Relaxed crystal structures

Mn3AsN (P-4m2), relaxed in r2SCAN:
{"group": "P-4m2", "cell": {"a": 4.05, "c": 4.215}, "sites": [["Mn", "1a", 0, 0, 0], ["Mn", "2g", 0, 0.5, 0.4596], ["As", "1b", 0.5, 0.5, 0], ["N", "1d", 0, 0, 0.5]]}

MnAs (P63/mmc), relaxed in PBE:
{"group": "P6_3/mmc", "cell": {"a": 3.66, "c": 5.5}, "sites": [["Mn", "2a", 0, 0, 0], ["As", "2c", "1/3", "2/3", 0.25]]}

YMnAsN (Pmmn), relaxed in r2SCAN:
{"group": "Pmmn", "origin": 2, "cell": {"a": 4.025, "b": 4.3, "c": 9.414}, "sites": [["Y", "2a", 0.25, 0.25, 0.0963], ["Mn", "2a", 0.25, 0.25, 0.5095], ["As", "2b", 0.25, 0.75, 0.6436], ["N", "2b", 0.25, 0.75, 0.0196]]}

MnAs (P4/nmm), relaxed in r2SCAN:
{"group": "P4/nmm", "origin": 2, "cell": {"a": 4.48, "c": 4.344}, "sites": [["Mn", "2a", 0.75, 0.25, 0], ["As", "2c", 0.25, 0.25, 0.2267]]}

YMn2As2 (P-3m1), relaxed in r2SCAN:
{"group": "P-3m1", "cell": {"a": 4.157, "c": 6.754}, "sites": [["Y", "1a", 0, 0, 0], ["Mn", "2d", "1/3", "2/3", 0.6244], ["As", "2d", "1/3", "2/3", 0.2513]]}

YMnAs (P4/nmm), relaxed in r2SCAN:
{"group": "P4/nmm", "origin": 2, "cell": {"a": 4.012, "c": 7.286}, "sites": [["Mn", "2a", 0.75, 0.25, 0], ["Y", "2c", 0.25, 0.25, 0.3409], ["As", "2c", 0.25, 0.25, 0.7569]]}

YMn2As2 (I4/mmm), relaxed in r2SCAN:
{"group": "I4/mmm", "cell": {"a": 3.882, "c": 12.626}, "sites": [["Y", "2a", 0, 0, 0], ["Mn", "4d", 0, 0.5, 0.25], ["As", "4e", 0, 0, 0.3773]]}

Mn2As (Pm), relaxed in r2SCAN:
{"group": "Pm", "cell": {"a": 6.476, "b": 3.768, "c": 6.492, "beta": 119.52}, "sites": [["Mn", "1a", 0, 0, 0], ["Mn", "1a", 0.2369, 0, 0.7266], ["Mn", "1a", 0.4987, 0, 0.2385], ["Mn", "1b", 0.2468, 0.5, 0.4023], ["Mn", "1b", 0.6551, 0.5, 0.9809], ["Mn", "1b", 0.8377, 0.5, 0.5987], ["As", "1a", 0.5811, 0, 0.6512], ["As", "1a", 0.9089, 0, 0.3222], ["As", "1b", 0.2495, 0.5, 0.9905]]}

Mn3As (Cmcm), relaxed in r2SCAN:
{"group": "Cmcm", "cell": {"a": 5.399, "b": 9.54, "c": 4.395}, "sites": [["Mn", "4c", 0, 0.1547, 0.25], ["Mn", "8g", 0.2496, 0.4072, 0.25], ["As", "4c", 0, 0.6577, 0.25]]}
